Relaxed structures: amorphous Co67B22Sc11

A learned potential made each cell by melting and quenching, and DFT then relaxed it at 0 K.

A cell of the glass, with its volume free (22 B, 67 Co and 11 Sc atoms), relaxed in r2SCAN:
100
Lattice="10.2134 0 0 0 10.2134 0 0 0 10.2134" pbc="T T T"
Co 8.697 9.849 0.047
Co 8.385 2.43 0.12
Co 6.342 8.885 0.113
Sc 8.284 7.1 0.211
Sc 1.028 8.603 0.218
B 3.621 4.736 0.291
Co 3.769 8.39 0.511
Co 3.723 2.786 0.662
Co 0.358 5.834 0.984
Co 3.263 0.508 1.145
Co 6.116 4.823 1.147
B 7.486 0.869 1.392
Co 6.184 2.471 1.51
Co 4.133 6.155 1.539
Co 0.011 3.272 1.644
Co 6.166 7.452 1.796
Co 5.578 0.011 1.873
Co 2.19 4.585 1.922
Co 2.063 7.063 2.026
B 8.103 2.339 2.183
Co 9.844 7.846 2.193
Co 7.727 9.142 2.185
Sc 9.821 0.519 2.365
Sc 8.44 4.84 2.39
B 4.658 1.791 2.589
Co 4.372 3.927 2.623
Co 2.085 9.305 2.591
Co 4.184 8.146 2.846
Sc 2.214 2.039 2.867
Co 5.747 5.91 3.309
Co 0.559 5.673 3.428
Co 8.032 7.117 3.428
B 0.469 3.594 3.56
Co 6.588 3.609 3.622
Co 3.992 0.19 3.713
Co 3.264 6.021 3.791
Co 9.055 2.591 3.857
Co 0.903 7.803 4.09
Sc 6.824 1.18 4.158
Co 9.109 9.156 4.274
Co 2.144 4.113 4.434
Sc 6.238 8.531 4.479
Co 4.379 2.586 4.605
B 5.095 4.552 4.66
Co 1.534 10.02 4.706
B 9.325 0.875 4.83
Co 3.169 8.197 4.913
B 2.891 1.191 5.121
B 8.022 3.718 5.085
Co 7.193 5.59 5.116
Co 0.817 2.097 5.261
Co 9.979 4.354 5.354
Co 4.891 6.585 5.41
B 2.732 2.781 5.76
Co 1.685 6.082 5.825
Sc 9.295 7.054 5.948
B 1.323 8.263 5.994
Co 4.502 0.363 6.062
Co 6.281 3.284 6.14
Co 3.706 4.653 6.124
Co 7.924 9.997 6.161
Co 8.73 2.188 6.305
B 4.551 8.508 6.365
Co 0.014 10.102 6.366
B 6.01 9.444 6.736
Co 8.182 4.566 7.046
Co 2.295 1.228 7.082
Co 4.255 2.601 7.102
B 0.238 5.086 7.124
B 5.833 7.612 7.132
Co 2.692 9.218 7.062
Co 1.607 3.621 7.171
Co 5.776 5.348 7.216
Co 6.451 1.249 7.381
B 0.377 1.759 7.402
Co 3.569 6.86 7.382
Co 7.584 6.743 7.848
Co 1.188 7.481 7.844
B 1.857 5.539 7.946
B 7.857 2.668 8.179
Co 8.874 0.873 8.339
Co 9.738 3.391 8.344
Co 9.339 8.475 8.266
Co 7.196 9.022 8.262
Co 4.715 9.139 8.383
Co 0.928 9.968 8.439
Co 3.531 4.473 8.505
Co 10.003 5.894 8.847
B 2.877 8.197 8.838
Co 3.994 1.384 9.001
Sc 5.721 3.372 9.168
Co 7.812 4.672 9.398
Sc 5.259 6.617 9.409
B 2.952 9.901 9.365
Co 6.492 0.921 9.724
Co 1.496 4.236 9.796
Co 2.52 6.39 9.782
Sc 1.156 1.728 9.866
B 9.659 4.196 10.187
B 4.726 10.121 10.152

A cell of the glass, with its volume free (22 B, 67 Co and 11 Sc atoms), relaxed in r2SCAN:
100
Lattice="10.2326 0 0 0 10.2326 0 0 0 10.2326" pbc="T T T"
B 9.904 8.566 0.088
Co 5.971 1.894 0.236
Co 5.611 6.364 0.324
B 2.983 9.734 0.274
Co 9.256 2.867 0.427
Co 3.324 7.804 0.367
Sc 5.559 9.266 0.522
Co 0.889 6.811 0.567
Co 2.894 5.486 0.664
Co 4.59 3.804 0.802
Co 3.612 1.251 0.936
Co 1.213 1.88 1.294
B 9.328 7.53 1.442
Co 8.728 9.524 1.547
Co 0.954 4.168 1.608
B 6.439 3.3 1.654
B 9.615 1.116 1.802
Co 7.181 7.375 1.783
Co 7.599 1.468 1.997
Sc 1.126 9.258 2.046
Sc 8.385 5.008 2.138
B 2.618 7.089 2.051
Co 5.953 5.239 2.348
Co 4.684 7.197 2.463
Co 3.758 9.371 2.513
Co 5.242 1.557 2.586
Co 3.019 2.936 2.661
B 4.961 3.65 2.81
Co 9.581 2.869 2.993
Co 3.251 5.243 3.022
B 3.017 0.929 3.063
Sc 0.621 6.196 3.162
Sc 6.557 9.46 3.286
Co 9.003 7.944 3.421
Co 1.138 1.579 3.516
Co 7.015 3.242 3.532
Co 6.633 6.962 4.029
Co 2.567 7.544 4.022
Sc 9.275 0.28 4.168
Co 1.334 3.916 4.232
B 7.125 5.084 4.39
B 8.47 6.31 4.404
B 0.558 8.429 4.406
Co 4.428 0.327 4.594
Co 4.828 2.838 4.591
Co 4.969 5.329 4.581
Co 2.124 9.802 4.567
Co 9.027 4.393 4.74
Co 4.735 8.1 4.712
Co 6.654 1.239 4.792
B 8.292 2.482 4.93
B 3.227 4.033 4.894
Co 2.748 2.01 5.084
Co 10.03 6.926 5.47
Co 10.161 2.524 5.563
B 1.049 0.919 5.665
Co 2.542 5.745 5.655
B 1.584 7.89 5.834
Co 6.759 3.583 5.866
Sc 7.82 8.339 6.024
Co 7.848 5.803 6.317
Co 0.309 9.341 6.307
Co 0.438 4.964 6.353
Co 5.268 9.512 6.507
Co 4.862 1.656 6.606
Co 4.499 4.175 6.626
Co 5.598 6.609 6.56
Co 3.421 7.85 6.613
Co 2.64 0.338 6.858
Sc 7.777 1.105 7.056
B 3.742 5.95 7.276
Sc 2.132 3.31 7.359
B 6.388 4.836 7.449
B 1.867 8.526 7.53
Co 0.241 1.395 7.586
Sc 8.898 3.942 7.958
Sc 9.95 7.035 8.058
B 0.998 9.945 8.079
Co 6.182 3.045 8.186
Co 6.648 8.729 8.325
Co 9.209 9.466 8.42
Co 5.578 0.578 8.557
Co 7.085 6.312 8.639
Co 2.352 6.504 8.634
Co 4.715 7.347 8.633
Co 3.752 9.438 8.624
Co 4.121 2.35 8.873
Co 4.601 4.93 8.864
B 9.142 1.713 8.988
Co 2.147 0.986 9.261
B 0.562 2.506 9.331
B 7.627 2.417 9.374
Co 0.846 4.776 9.491
Co 1.468 8.762 9.499
Co 7.744 0.422 9.914
Co 7.992 8.028 9.999
Co 10.221 0.465 10.134
Co 6.909 4.316 10.133
Co 2.482 3.261 10.19
Co 9.015 5.807 10.155

A cell of the glass, with its volume free (22 B, 67 Co and 11 Sc atoms), relaxed in r2SCAN:
100
Lattice="10.2172 0 0 0 10.2172 0 0 0 10.2172" pbc="T T T"
Co 5.818 3.327 0.081
Co 7.839 6.748 0.262
Co 4.68 10.065 0.267
Sc 1.078 6.373 0.505
Sc 0.517 3.256 0.635
Co 0.873 0.673 0.922
Sc 5.132 5.655 0.954
B 9.569 9.534 1.036
B 6.536 10.15 1.105
Co 8.4 0.892 1.156
Co 8.016 3.143 1.247
B 7.558 5.003 1.152
Co 5.972 8.15 1.196
Sc 3.486 2.462 1.363
Co 5.894 1.677 1.827
Co 9.381 7.621 1.765
Co 1.165 8.703 1.939
Co 2.983 10.193 1.874
Co 2.509 4.95 2.057
Co 9.471 5.185 2.069
Sc 3.463 7.645 2.302
Co 6.083 3.878 2.524
Co 7.299 6.308 2.557
B 1.554 1.246 2.774
Co 5.216 9.886 2.763
Co 9.995 2.494 2.891
Sc 7.735 8.891 2.894
Co 9.985 0.044 2.979
B 0.812 4.473 3.092
Co 0.972 6.684 3.325
Co 2.295 3.066 3.593
Co 8.139 4.065 3.606
Co 4.139 4.857 3.632
B 9.023 6.702 3.611
B 10.033 8.297 3.696
Sc 7.55 1.58 3.778
B 4.681 2.83 3.773
B 5.951 5.596 3.76
Co 3.441 1.08 3.868
Co 5.462 7.57 3.947
B 0.54 3.418 4.529
B 4.536 9.613 4.6
Co 1.003 1.394 4.746
Sc 1.95 9.226 4.694
Co 1.967 5.078 4.78
Co 3.231 6.964 4.865
Co 6.176 3.816 4.965
Co 9.784 5.154 4.957
Co 7.473 6.101 4.962
Co 6.567 9.432 5.029
Co 5.38 1.329 5.087
Co 9.269 10.166 5.164
Co 8.824 7.934 5.279
Co 9.175 2.597 5.5
Co 3.886 3.557 5.725
B 8.044 4.324 5.773
Co 5.064 5.808 5.774
Co 0.962 7.132 5.845
Co 4.613 8.397 6.138
Co 1.506 3.277 6.342
B 7.873 9.412 6.556
Sc 3.315 1.07 6.712
B 0.707 5.249 6.685
Co 6.868 7.662 6.766
Co 0.616 0.509 6.85
Co 2.772 5.489 6.947
B 2.813 7.608 6.9
Co 6.015 0.016 7.127
Co 6.876 5.253 7.12
Co 9.083 6.245 7.071
Co 8.459 1.022 7.273
Sc 6.315 2.669 7.327
Co 9.29 3.889 7.44
B 4.391 6.785 7.417
Co 9.537 8.704 7.473
B 3.18 3.562 7.752
Co 1.744 9.013 7.824
Co 0.914 6.784 8.186
Co 0.523 2.155 8.312
Co 4.752 4.795 8.254
Co 4.129 8.925 8.316
Co 1.253 4.417 8.523
B 7.681 6.641 8.478
B 4.866 0.581 8.624
Co 5.744 6.904 8.909
Co 4.215 2.343 9.023
B 9.293 7.176 9.021
B 2.309 2.683 9.092
Co 3.199 6.694 9.082
Co 8.45 2.624 9.222
Co 9.502 0.484 9.294
Co 2.354 0.656 9.34
Co 7.111 4.723 9.284
Sc 7.432 9.023 9.255
Co 9.343 5.088 9.545
Co 6.595 1.202 9.652
Co 0.237 8.639 9.763
Co 3.051 4.47 9.985
B 4.52 8.028 10.119
Co 2.552 8.696 10.216

A cell of the glass, with its volume free (22 B, 67 Co and 11 Sc atoms), relaxed in r2SCAN:
100
Lattice="10.2322 0 0 0 10.2322 0 0 0 10.2322" pbc="T T T"
Co 6.521 2.146 0.095
B 1.259 7.328 0.194
Co 9.503 7.818 0.304
B 8.547 9.53 0.296
Co 0.368 3.075 0.393
Co 5.009 8.493 0.369
B 5.511 0.402 0.651
Co 2.738 2.798 0.961
Co 1.623 5.093 1.004
Co 3.091 6.986 1.017
Co 3.456 0.427 1.082
Co 6.231 4.418 1.177
B 5.179 6.314 1.17
Co 1.071 1.062 1.399
Co 7.284 8.48 1.559
Co 7.339 0.618 1.728
Co 1.564 8.975 1.65
B 7.402 2.907 1.814
B 8.631 6.844 1.803
B 3.54 8.744 1.82
Co 9.17 4.808 1.887
Co 5.119 2.105 2.002
Co 9.208 2.103 2.145
Co 0.399 6.906 2.094
Co 9.5 9.793 2.117
Sc 3.759 4.628 2.516
Co 5.3 9.781 2.492
Co 6.879 6.261 2.559
Co 1.153 3.247 2.671
Co 4.735 7.459 2.768
B 0.882 5.178 2.939
Co 2.942 1.776 3.102
Co 6.736 4.109 3.481
B 6.465 8.103 3.475
Co 8.561 7.868 3.639
B 8.768 0.853 3.735
Co 7.015 1.928 3.657
Co 3.016 9.613 3.67
Co 0.681 0.907 3.787
B 5.005 2.972 3.801
Sc 2.484 7.053 3.789
Co 0.588 8.675 3.795
Co 4.8 1.011 4.275
Sc 9.499 3.449 4.261
Co 7.052 9.856 4.333
Co 0.022 6.322 4.429
B 4.975 8.671 4.354
B 1.575 2.539 4.657
Co 1.782 4.687 4.713
Sc 5.33 5.793 4.826
Co 8.175 5.527 4.925
Co 3.441 3.164 5.04
B 1.224 9.778 5.34
Co 9.279 9.837 5.294
B 7.436 3.745 5.572
Co 2.612 0.946 5.671
B 6.24 0.992 5.704
Co 8.105 1.683 5.701
Co 5.685 2.964 5.658
B 10.2 5.09 6.026
Sc 7.333 7.705 6.004
Co 5.118 9.585 6.039
Co 0.206 1.579 6.098
Co 0.199 8.029 6.127
B 4.579 1.293 6.265
Co 1.316 3.574 6.668
Sc 3.035 8.265 6.699
Co 9.01 3.828 6.845
Co 1.448 6.141 6.76
Co 6.792 5.089 6.948
Co 7.252 10.002 6.986
Sc 3.743 4.718 7.181
Co 9.038 6.283 7.264
B 1.754 1.757 7.5
Co 3.605 2.372 7.519
Co 1.117 9.999 7.476
Co 5.171 6.531 7.801
Co 9.149 0.508 7.904
Sc 6.925 2.313 7.886
Co 5.951 8.534 8.149
Co 10.136 2.5 8.438
B 8.043 4.685 8.383
Co 0.638 7.819 8.429
Co 8.615 8.519 8.382
Sc 4.343 0.197 8.584
Co 2.632 6.486 8.907
B 4.086 7.962 8.874
Co 2.108 3.696 9.009
Co 6.036 4.411 9.11
Sc 0.052 5.337 9.21
Co 2.012 1.265 9.423
Co 2.494 8.913 9.64
Co 6.928 10.001 9.587
Co 4.413 2.612 9.695
B 4.65 6.581 9.76
Sc 7.269 6.639 9.815
Co 0.33 9.849 9.829
Co 8.856 1.315 10.137
Co 8.29 3.661 10.128
Co 3.888 4.807 10.18
